Relaxed structures from a DFT study of an O vacancy near the interface of amorphous Al2O3 on amorphous In3GaZn2O8

They can include metastable forms and reference structures, such as a clean host or a free molecule. Learned potentials proposed many of the starting structures, and made any amorphous part.

A periodic cell (Al52Ga10In30O157Zn20, charge +2), relaxed in HSE06:
269
Lattice="11 0 0 0 11 0 0 0 26.1985" pbc="T T T"
O 0.327 10.048 0.205
O 7.527 9.447 0.264
In 8.254 3.499 0.388
In 2.573 3.776 0.636
O 5.541 7.148 0.595
Zn 6.899 0.206 0.81
Zn 3.579 0.36 0.766
O 9.224 5.166 1.018
Ga 5.743 5.274 1.043
In 3.483 7.465 1.091
O 1.333 7.7 1.145
In 9.377 9.096 1.093
O 5.988 3.195 1.159
O 3.87 5.224 1.416
In 0.088 6.016 1.394
Zn 0.064 2.454 1.595
O 9.197 2.263 1.729
O 3.271 9.689 1.741
O 3.309 2.064 1.908
Zn 1.334 9.7 1.938
O 1.038 4.022 2.266
O 9.454 7.492 2.422
O 5.862 0.138 2.463
O 0.87 0.82 2.556
O 8.86 10.511 2.593
Zn 8.455 5.736 2.708
In 5.349 2.143 2.803
O 6.514 5.67 2.774
O 3.967 7.291 3.146
Ga 2.354 1.549 3.444
Zn 4.157 5.206 3.405
Ga 10.339 0.129 3.48
Zn 8.895 2.742 3.548
In 4.304 9.494 3.545
O 0.589 6.547 3.635
O 0.249 9.467 3.619
O 7.169 1.999 3.963
O 9.446 4.532 4.031
Ga 10.21 7.764 4.116
O 4.722 3.532 4.228
O 6.15 8.977 4.242
In 7.283 10.731 4.16
O 3.576 0.411 4.278
In 0.654 4.49 4.309
Zn 2.354 7.139 4.267
O 10.035 1.489 4.634
In 6.431 6.945 4.58
O 1.775 2.607 4.84
O 2.685 5.309 4.828
O 8.543 7.174 5.029
O 2.998 8.739 5.201
Zn 1.221 9.499 5.335
In 6.367 2.922 5.642
O 8.805 10.201 5.631
O 6.859 5.031 5.702
O 10.845 8.16 5.901
Zn 4.369 0.556 6.034
O 6.41 0.567 6.038
In 8.969 5.069 6.045
In 3.188 3.826 6.076
O 0.104 4.883 6.313
O 5.256 7.043 6.344
Zn 1.185 1.589 6.439
In 9.109 1.077 6.493
O 4.581 2.421 6.651
O 8.173 3.015 6.806
In 8.866 8.459 6.841
O 1.327 10.681 6.803
Zn 0.412 6.632 7.025
In 3.93 8.359 7.1
Zn 5.876 5.512 7.323
O 10.66 1.83 7.534
O 9.377 6.505 7.646
O 4.343 10.383 7.634
O 2.145 2.87 7.668
O 1.838 7.853 7.824
O 4.226 4.753 8.134
O 7.227 8.871 8.077
In 6.456 10.873 8.05
Ga 0.958 9.554 8.161
O 8.36 0.674 8.488
In 3.998 2.643 8.705
O 10.217 9.293 8.787
In 7.819 2.858 8.907
O 5.95 1.839 8.997
In 0.378 3.015 8.972
O 6.897 4.878 8.957
Zn 8.691 5.689 9.239
O 4.384 8.173 9.3
O 9.562 3.956 9.743
Zn 2.399 7.656 9.73
O 1.846 9.786 9.785
In 3.953 10.252 9.84
In 4.948 5.232 10.044
In 6.591 8.306 9.96
O 3.248 1.219 10.074
O 6.035 10.335 10.229
In 9.266 0.214 10.274
O 1.833 3.688 10.298
Ga 10.172 8.202 10.296
O 8.555 7.3 10.419
O 10.843 1.487 10.463
O 0.585 7.073 10.474
Zn 1.461 0.49 10.681
O 4.604 3.364 10.842
Zn 6.005 1.761 10.986
O 8.015 1.866 10.962
O 3.234 6.325 10.975
O 6.062 6.578 11.149
In 1.376 5.382 11.344
Ga 2.979 2.729 11.534
O 9.94 9.583 11.59
In 9.437 3.101 11.896
Zn 7.929 6.448 12.107
In 4.482 7.594 12.149
O 3.577 9.546 12.066
O 1.997 1.37 12.35
O 10.991 4.357 12.542
O 6.162 8.733 12.596
O 5.237 1.354 12.718
O 8.102 4.623 12.672
Zn 5.337 10.463 12.837
O 2.652 4.156 12.882
O 9.94 1.465 13.32
Ga 9.914 8.91 13.353
O 8.579 7.649 13.498
Ga 0.742 1.197 13.651
In 2.325 9.148 13.657
Al 1.139 4.035 13.817
O 0.52 8.02 13.819
O 3.502 7.238 13.941
O 5.496 4.087 14.068
Zn 3.833 5.149 14.069
Ga 5.728 2.213 14.232
Al 7.263 4.331 14.16
In 7.016 8.589 14.494
O 1.201 10.677 14.52
O 7.558 2.611 14.554
O 1.03 2.619 14.75
O 6.258 10.496 14.674
O 9.368 9.917 14.842
O 1.252 5.343 14.902
In 8.993 1.156 15.201
Al 0.634 6.934 15.255
O 7.306 5.663 15.358
O 3.09 9.312 15.612
O 5.165 1.641 15.918
Al 3.632 7.601 15.939
O 5.606 7.646 15.888
O 3.987 5.753 15.968
O 10.076 7.203 16.037
Al 6.043 0.113 16.287
Al 9.741 8.984 16.326
Al 1.814 10.414 16.253
O 2.877 3.479 16.395
Al 5.72 5.785 16.373
O 1.918 7.063 16.435
Al 8.482 6.473 16.522
O 10.295 2.052 16.605
Al 1.196 2.574 16.56
Al 2.214 5.165 16.595
O 8.041 8.326 16.639
O 7.753 0.345 16.764
O 1.988 1.033 16.868
O 0.271 9.662 16.942
Al 4.409 2.885 17.005
O 0.521 4.202 17.168
O 5.693 4.159 17.23
O 8.825 5.001 17.419
O 5.424 9.851 17.356
Al 9.789 3.498 17.497
Al 6.4 8.288 17.474
O 6.781 6.413 17.81
O 8.008 2.753 17.877
O 3.97 7.724 17.9
Al 7.244 4.288 18.11
O 2.566 10.163 18.171
Al 7.881 1.107 18.372
O 2.488 5.272 18.38
Al 4.08 9.389 18.409
O 4.165 1.959 18.461
Al 2.487 1.049 18.723
Al 0.817 9.557 18.684
O 1.366 2.488 18.8
Al 2.701 6.915 18.888
Al 1.099 4.322 19.064
O 6.424 0.519 19.177
O 1.322 7.947 19.178
O 6.739 8.495 19.215
O 9.32 0.777 19.345
O 10.11 3.402 19.274
O 10.133 9.029 19.261
O 10.997 5.678 19.459
O 0.787 0.144 19.571
Al 10.852 1.782 19.588
Al 7.184 6.768 19.67
O 7.45 4.731 19.823
O 8.897 6.767 19.949
Al 10.661 7.376 19.906
Al 5.033 1.491 19.982
Al 9.4 4.987 19.997
O 4.496 9.338 20.165
Al 6.338 9.944 20.331
Al 9.46 10.271 20.28
O 3.322 0.81 20.396
O 3.41 6.739 20.507
O 5.895 6.36 20.827
O 1.83 4.253 20.867
O 5.876 2.807 20.953
O 7.945 10.146 21.068
O 0.422 1.851 21.298
Al 6.067 4.612 21.327
Al 4.786 7.725 21.292
O 5.537 0.341 21.406
Al 0.927 0.141 21.494
Al 3.752 10.432 21.518
Al 2.903 5.467 21.607
O 0.093 7.393 21.625
O 2.04 9.777 21.561
O 9.763 4.639 21.676
O 10.382 10.36 21.749
O 6.14 8.753 21.948
Al 1.352 3.067 22.082
O 4.323 4.552 22.197
Al 6.461 1.662 22.305
Al 1.652 8.116 22.391
Al 0.069 5.735 22.55
O 3.592 8.246 22.568
O 8.123 2.252 22.688
Al 7.516 9.54 22.673
O 7.131 4.825 22.82
O 1.854 6.274 22.769
O 2.734 2.387 23.007
Al 8.744 4.023 22.976
O 0.612 4.025 23.311
O 3.939 10.887 23.312
O 0.986 0.371 23.442
Al 4.107 3.38 23.517
O 8.935 8.871 23.491
Al 10.409 9.961 23.451
O 7 0.059 23.571
O 5.547 2.36 23.689
O 9.837 5.874 23.833
Al 2.611 0.84 23.889
O 0.694 8.755 23.864
O 4.975 6.425 24.052
Al 6.512 5.74 24.233
Al 4.109 7.889 24.202
Al 8.488 1.453 24.261
Al 9.221 7.357 24.448
Al 5.378 10.791 24.355
O 9.793 0.292 24.565
O 9.296 3.336 24.589
O 7.519 7.087 24.84
O 5.36 9.08 24.796
Al 0.028 3.841 24.942
O 3.987 3.381 25.298
O 2.789 8.037 25.343
Al 0.487 0.591 25.361
O 2.303 0.625 25.563
Al 5.664 2.581 25.599
O 6.563 4.586 25.575
Al 0.984 8.389 25.628
O 7.428 1.769 25.66
O 5.162 0.748 25.837
O 0.393 2.315 25.838
O 10.221 7.764 25.835
Al 6.516 8.192 25.81
O 0.994 4.919 25.957

A periodic cell (Al52Ga10In30O157Zn20), relaxed in HSE06:
269
Lattice="11 0 0 0 11 0 0 0 26.1985" pbc="T T T"
O 7.545 9.459 0.247
O 0.345 10.055 0.206
In 8.255 3.515 0.394
O 5.538 7.171 0.606
In 2.587 3.741 0.656
Zn 6.94 0.22 0.808
Zn 3.618 0.331 0.777
O 9.25 5.162 1.024
Ga 5.746 5.288 1.043
O 6.001 3.191 1.137
In 3.474 7.457 1.096
O 1.323 7.702 1.14
In 9.389 9.088 1.086
O 3.875 5.214 1.412
In 0.108 6.005 1.422
Zn 0.062 2.41 1.618
O 9.191 2.253 1.714
O 3.277 9.665 1.747
O 3.306 2.03 1.917
Zn 1.34 9.71 1.952
O 1.056 3.966 2.277
O 5.86 0.126 2.427
O 9.46 7.483 2.403
O 0.87 0.789 2.575
O 8.858 10.499 2.575
O 6.533 5.663 2.748
Zn 8.47 5.719 2.721
In 5.364 2.125 2.77
O 3.92 7.256 3.151
Zn 4.127 5.167 3.418
Ga 10.329 0.085 3.499
Ga 2.353 1.537 3.476
Zn 8.877 2.703 3.545
O 0.569 6.493 3.607
O 0.245 9.434 3.626
In 4.26 9.436 3.583
O 7.162 1.955 3.953
O 9.439 4.489 4.025
Ga 10.198 7.724 4.111
O 4.736 3.501 4.172
O 6.136 8.929 4.19
In 7.255 10.698 4.157
O 3.526 0.341 4.286
In 0.646 4.428 4.312
Zn 2.316 7.092 4.289
O 10.032 1.467 4.619
In 6.428 6.901 4.576
O 2.666 5.26 4.828
O 1.768 2.574 4.882
O 8.535 7.135 4.996
O 2.932 8.694 5.22
Zn 1.174 9.482 5.378
In 6.301 2.888 5.612
O 8.806 10.168 5.599
O 6.848 4.997 5.677
O 10.828 8.095 5.885
Zn 4.322 0.512 6.042
O 6.342 0.496 5.996
In 8.952 4.98 6.055
In 3.099 3.887 6.227
O 0.103 4.856 6.286
O 5.158 6.945 6.255
In 9.132 1.041 6.488
Zn 1.148 1.587 6.514
O 4.506 2.397 6.604
O 8.098 2.947 6.75
In 8.87 8.405 6.836
O 1.155 10.655 6.858
Zn 0.359 6.575 7.066
In 3.873 8.254 7.109
Zn 5.838 5.474 7.302
O 10.582 2.029 7.479
O 9.328 6.412 7.636
O 4.308 10.29 7.598
O 2.106 2.819 7.746
O 1.77 7.764 7.852
O 7.157 8.752 7.959
In 6.427 10.762 8.005
O 4.143 4.716 8.065
Ga 0.906 9.466 8.206
O 8.343 0.562 8.414
In 3.984 2.526 8.688
In 7.752 2.784 8.845
O 10.157 9.129 8.756
O 5.935 1.708 8.928
O 6.791 4.83 8.914
In 0.333 3.005 9.092
Zn 8.608 5.596 9.249
O 4.354 8.019 9.192
O 9.405 3.841 9.703
Zn 2.222 7.523 9.811
In 6.515 8.125 9.833
O 1.801 9.648 9.816
In 3.932 10.091 9.836
O 3.256 1.054 9.969
In 4.758 5.233 10.031
In 9.229 0.117 10.217
O 6.044 10.143 10.212
O 10.856 1.314 10.333
Ga 10.101 8.069 10.319
O 1.734 3.776 10.386
O 8.455 7.206 10.396
O 0.473 6.93 10.609
Zn 1.503 0.438 10.654
O 4.56 3.277 10.684
Zn 5.918 1.722 10.928
O 7.933 1.711 10.899
O 3.158 6.336 11.035
O 5.946 6.531 11.129
Ga 2.924 2.822 11.539
O 9.808 9.529 11.505
In 1.359 5.349 11.84
In 9.175 3.011 11.887
O 3.682 9.517 11.984
Zn 7.807 6.461 12.162
O 2.054 1.362 12.292
In 4.428 7.475 12.304
O 10.714 4.138 12.463
O 5.306 1.172 12.646
O 7.813 4.562 12.554
Zn 5.534 10.304 12.623
O 2.858 4.151 12.792
O 6.183 8.528 12.773
O 9.992 1.439 13.29
Ga 9.917 8.989 13.294
O 8.669 7.624 13.495
Ga 0.81 1.512 13.597
In 2.465 9.504 13.673
O 0.621 8.445 13.751
O 0.943 5.734 13.969
O 3.384 7.574 14.026
Al 7.183 4.17 14.128
Ga 5.863 1.863 14.227
O 5.479 3.724 14.188
Al 10.845 4.379 14.206
O 7.65 2.458 14.43
Zn 3.692 4.406 14.409
O 1.367 0.04 14.58
In 7.14 8.614 14.606
O 0.891 2.99 14.694
O 6.382 10.594 14.664
O 9.414 9.97 14.805
Al 0.744 7.126 14.948
In 9.099 1.113 15.184
O 7.296 5.566 15.261
Al 9.104 5.796 15.709
O 3.039 9.404 15.746
O 10.173 7.286 15.828
O 4.053 5.779 15.903
Al 3.625 7.639 15.859
O 5.652 7.673 15.924
O 5.223 1.549 15.978
O 1.906 6.88 16.231
Al 6.165 0.073 16.337
O 3.011 3.539 16.258
Al 9.754 8.982 16.291
Al 1.808 10.57 16.285
Al 1.196 2.675 16.426
Al 5.792 5.856 16.354
O 10.364 2.108 16.623
O 8.046 8.62 16.616
Al 2.386 5.208 16.725
O 7.837 0.458 16.8
O 2.006 1.197 16.916
O 0.274 9.751 16.942
Al 4.547 2.887 16.956
O 0.688 4.29 17.113
O 5.757 4.187 17.184
O 8.902 5.097 17.346
O 5.49 9.839 17.387
Al 9.782 3.547 17.47
Al 6.543 8.276 17.481
O 8.045 2.888 17.897
O 6.667 6.408 17.92
O 3.847 7.768 17.862
Al 7.296 4.484 18.058
O 2.581 10.303 18.222
Al 4.071 9.426 18.336
Al 7.916 1.236 18.377
O 4.201 2.083 18.469
O 2.567 5.317 18.475
Al 2.542 1.18 18.734
Al 0.825 9.644 18.681
O 1.432 2.584 18.939
Al 2.71 6.983 18.959
Al 1.118 4.382 19.098
O 6.453 0.609 19.157
O 10.189 3.502 19.233
O 1.33 8.023 19.163
O 6.798 8.537 19.242
O 10.154 9.104 19.288
O 9.332 0.903 19.388
O 0.03 5.762 19.446
O 0.762 0.208 19.613
Al 10.89 1.868 19.615
Al 7.215 6.809 19.674
O 7.514 4.792 19.829
Al 10.667 7.452 19.909
Al 5.076 1.574 19.968
Al 9.436 5.061 19.999
O 8.926 6.828 20.035
O 4.516 9.392 20.132
Al 6.366 10.007 20.281
Al 9.491 10.369 20.274
O 3.364 0.906 20.402
O 3.421 6.809 20.561
O 1.816 4.359 20.94
O 5.923 6.413 20.858
O 5.92 2.87 20.963
O 7.965 10.223 21.05
O 0.416 1.91 21.349
Al 6.124 4.667 21.32
Al 4.819 7.797 21.287
O 5.572 0.401 21.387
Al 0.933 0.195 21.507
Al 3.789 10.512 21.481
O 0.159 7.432 21.622
O 2.075 9.848 21.572
O 9.834 4.65 21.662
Al 2.936 5.532 21.668
O 10.39 10.411 21.769
O 6.152 8.822 21.952
Al 1.364 3.123 22.11
O 4.351 4.592 22.217
Al 6.5 1.713 22.3
Al 1.692 8.172 22.4
Al 0.113 5.772 22.546
O 3.618 8.289 22.582
Al 7.542 9.597 22.64
O 8.158 2.309 22.702
O 7.17 4.872 22.829
O 1.885 6.332 22.837
O 2.749 2.423 23.02
Al 8.808 4.111 22.999
O 3.975 10.934 23.291
O 0.638 4.071 23.358
O 1.009 0.411 23.462
Al 4.131 3.408 23.52
O 8.942 8.902 23.474
Al 10.416 9.988 23.456
O 7.026 0.096 23.563
O 5.574 2.395 23.687
O 9.801 5.902 23.775
Al 2.643 0.865 23.891
O 0.714 8.801 23.867
O 4.979 6.445 24.084
Al 6.522 5.766 24.237
Al 4.115 7.912 24.212
Al 8.522 1.494 24.258
Al 5.405 10.809 24.337
Al 9.213 7.386 24.422
O 9.813 0.318 24.575
O 9.334 3.366 24.612
O 7.521 7.116 24.843
O 5.362 9.105 24.805
Al 0.066 3.83 24.98
O 4.001 3.384 25.302
Al 0.525 0.59 25.359
O 2.793 8.053 25.35
O 2.345 0.614 25.565
O 7.449 1.787 25.65
Al 5.677 2.577 25.591
O 6.583 4.622 25.583
Al 0.989 8.402 25.628
O 5.183 0.757 25.824
O 10.225 7.782 25.8
Al 6.513 8.212 25.816
O 0.44 2.307 25.86
O 1.016 4.92 25.99

A periodic cell (Al52Ga10In30O157Zn20, charge +1, net moment 1 μB), relaxed in HSE06:
269
Lattice="11 0 0 0 11 0 0 0 26.1985" pbc="T T T"
O 7.547 9.469 0.239
O 0.345 10.061 0.2
In 8.245 3.525 0.408
O 5.529 7.175 0.588
In 2.588 3.743 0.653
Zn 6.949 0.23 0.808
Zn 3.622 0.333 0.774
O 9.255 5.169 1.013
Ga 5.742 5.296 1.037
O 6.009 3.195 1.134
In 3.469 7.46 1.091
O 1.321 7.708 1.135
In 9.388 9.092 1.08
O 3.873 5.216 1.409
In 0.111 6.007 1.42
Zn 0.061 2.421 1.613
O 9.191 2.255 1.712
O 3.273 9.665 1.74
O 3.303 2.033 1.913
Zn 1.337 9.713 1.948
O 1.054 3.978 2.273
O 5.856 0.132 2.42
O 9.453 7.49 2.399
O 0.864 0.795 2.565
O 8.851 10.505 2.569
O 6.534 5.666 2.736
Zn 8.471 5.726 2.71
In 5.36 2.131 2.766
O 3.918 7.254 3.147
Zn 4.108 5.161 3.413
Ga 10.324 0.094 3.486
Ga 2.346 1.538 3.469
Zn 8.872 2.703 3.544
O 0.556 6.499 3.61
O 0.236 9.439 3.62
In 4.253 9.436 3.575
O 7.157 1.956 3.951
O 9.431 4.491 4.015
Ga 10.187 7.733 4.108
In 7.246 10.699 4.147
O 4.72 3.498 4.176
O 6.127 8.932 4.189
O 3.511 0.335 4.279
In 0.633 4.431 4.31
Zn 2.306 7.091 4.274
O 10.027 1.465 4.622
In 6.412 6.897 4.555
O 2.651 5.261 4.827
O 1.755 2.573 4.877
O 8.52 7.134 4.992
O 2.921 8.688 5.214
Zn 1.165 9.484 5.367
In 6.293 2.879 5.612
O 8.781 10.165 5.602
O 6.837 4.988 5.667
O 10.805 8.107 5.89
Zn 4.31 0.508 6.028
O 6.331 0.502 5.995
In 8.934 4.987 6.043
In 3.096 3.87 6.204
O 0.076 4.849 6.286
O 5.166 6.942 6.25
In 9.116 1.038 6.482
Zn 1.128 1.588 6.508
O 4.497 2.385 6.608
O 8.095 2.947 6.751
In 8.834 8.401 6.821
O 1.147 10.652 6.85
Zn 0.338 6.572 7.049
In 3.858 8.231 7.088
Zn 5.835 5.464 7.292
O 10.571 1.981 7.514
O 9.306 6.423 7.637
O 4.304 10.271 7.58
O 2.088 2.828 7.736
O 1.741 7.761 7.847
O 7.151 8.772 7.99
In 6.41 10.775 8.001
O 4.141 4.707 8.056
Ga 0.867 9.462 8.187
O 8.32 0.569 8.415
In 3.966 2.531 8.686
In 7.752 2.779 8.841
O 10.126 9.159 8.796
O 5.923 1.718 8.946
O 6.781 4.834 8.921
In 0.328 3.005 9.09
Zn 8.601 5.596 9.246
O 4.344 7.992 9.176
O 9.399 3.843 9.714
Zn 2.193 7.521 9.792
In 6.498 8.109 9.839
O 1.761 9.647 9.798
In 3.878 10.077 9.757
O 3.239 1.043 9.94
In 4.752 5.237 10.008
In 9.243 0.098 10.189
O 5.98 10.126 10.235
Ga 10.079 8.075 10.341
O 10.838 1.332 10.378
O 1.746 3.782 10.37
O 8.441 7.194 10.427
Zn 1.497 0.445 10.641
O 0.452 6.933 10.627
O 4.539 3.29 10.704
O 7.931 1.699 10.909
Zn 5.921 1.81 10.949
O 3.136 6.327 11.008
O 5.94 6.508 11.155
O 9.775 9.521 11.541
Ga 2.902 2.841 11.554
In 1.347 5.358 11.81
In 9.198 2.968 11.885
O 3.613 9.493 11.929
Zn 7.809 6.434 12.183
O 2.08 1.347 12.289
In 4.395 7.471 12.265
Zn 5.483 10.338 12.329
O 10.812 4.005 12.427
O 5.351 1.179 12.664
O 7.921 4.563 12.666
O 6.115 8.596 12.708
O 2.826 4.171 12.82
O 10.015 1.413 13.34
Ga 9.878 8.976 13.325
Ga 0.839 1.435 13.598
O 8.584 7.65 13.557
In 2.453 9.46 13.65
O 0.583 8.413 13.764
O 0.82 5.697 13.987
O 3.363 7.537 13.998
Al 10.984 4.199 14.148
O 5.534 3.7 14.235
Al 7.24 4.165 14.22
Ga 5.928 1.802 14.269
Zn 3.738 4.348 14.406
O 7.691 2.452 14.528
In 7.021 8.693 14.526
O 1.373 10.973 14.58
O 1.001 2.888 14.723
O 6.46 10.664 14.751
O 9.378 9.944 14.866
Al 0.726 7.095 14.955
In 9.136 1.104 15.239
O 7.296 5.6 15.338
O 3.076 9.38 15.726
Al 3.619 7.624 15.829
O 4.043 5.766 15.884
O 10.224 7.294 15.887
O 5.649 7.669 15.899
O 5.276 1.555 16.041
Al 8.683 6.447 16.203
O 1.916 6.877 16.21
O 3.021 3.534 16.292
Al 9.814 9.004 16.317
Al 1.86 10.544 16.28
Al 6.219 0.101 16.43
Al 5.746 5.822 16.367
Al 1.238 2.652 16.493
O 8.128 8.226 16.623
O 10.399 2.116 16.655
Al 2.373 5.203 16.712
O 7.931 0.344 16.886
O 2.061 1.163 16.908
O 0.312 9.76 16.949
Al 4.543 2.873 16.991
O 0.666 4.321 17.035
O 5.742 4.181 17.222
Al 9.83 3.617 17.422
O 8.896 5.158 17.395
O 5.525 9.807 17.387
Al 6.495 8.232 17.486
O 8.079 2.889 17.841
O 6.663 6.394 17.907
O 3.884 7.745 17.857
Al 7.291 4.446 18.081
O 2.612 10.276 18.215
Al 4.094 9.405 18.339
Al 7.954 1.252 18.401
O 4.192 2.076 18.498
O 2.558 5.319 18.459
Al 2.542 1.158 18.746
Al 0.86 9.652 18.687
O 1.434 2.606 18.841
Al 2.725 6.978 18.957
O 6.458 0.626 19.127
Al 1.129 4.397 19.12
O 10.207 3.529 19.201
O 1.346 8.023 19.155
O 6.812 8.525 19.224
O 10.172 9.123 19.269
O 9.355 0.925 19.416
O 0.044 5.778 19.439
O 0.81 0.24 19.573
Al 10.905 1.888 19.579
Al 7.219 6.802 19.691
O 7.523 4.789 19.829
Al 10.682 7.466 19.905
Al 5.077 1.57 19.985
Al 9.447 5.07 19.985
O 8.936 6.839 20.001
O 4.529 9.383 20.124
Al 6.371 9.997 20.279
Al 9.497 10.376 20.274
O 3.353 0.901 20.42
O 3.433 6.802 20.556
O 1.83 4.352 20.923
O 5.925 6.402 20.854
O 5.932 2.861 20.97
O 7.971 10.22 21.037
O 0.446 1.931 21.304
Al 6.116 4.656 21.339
Al 4.826 7.786 21.297
O 5.582 0.391 21.367
Al 0.959 0.216 21.492
O 2.07 9.84 21.544
Al 3.79 10.494 21.485
O 9.84 4.664 21.647
O 0.152 7.447 21.618
Al 2.941 5.531 21.665
O 10.412 10.43 21.749
O 6.169 8.811 21.931
Al 1.37 3.13 22.112
O 4.354 4.589 22.211
Al 6.518 1.696 22.315
Al 1.69 8.185 22.394
Al 0.108 5.786 22.542
O 3.622 8.309 22.573
Al 7.543 9.605 22.637
O 8.17 2.323 22.7
O 7.172 4.881 22.829
O 1.883 6.34 22.818
O 2.753 2.44 23.022
Al 8.816 4.137 22.996
O 0.632 4.083 23.349
O 3.979 10.943 23.282
O 1.023 0.431 23.434
Al 10.425 10.008 23.44
O 7.009 0.101 23.537
Al 4.14 3.413 23.524
O 8.952 8.919 23.46
O 5.579 2.399 23.685
O 9.786 5.911 23.759
Al 2.652 0.878 23.885
O 0.72 8.819 23.858
O 4.98 6.456 24.046
Al 6.522 5.78 24.235
Al 4.115 7.92 24.207
Al 8.57 1.554 24.269
Al 5.405 10.816 24.336
Al 9.21 7.401 24.413
O 9.831 0.339 24.56
O 9.344 3.375 24.609
O 7.518 7.133 24.832
O 5.36 9.111 24.797
Al 0.076 3.837 24.979
O 4.008 3.389 25.303
O 2.789 8.051 25.34
Al 0.535 0.595 25.359
O 2.351 0.611 25.555
O 7.46 1.798 25.64
Al 5.683 2.579 25.588
O 6.581 4.635 25.58
Al 0.988 8.409 25.621
O 5.188 0.763 25.823
O 10.226 7.79 25.788
Al 6.512 8.225 25.813
O 0.452 2.314 25.855
O 1.024 4.929 25.982
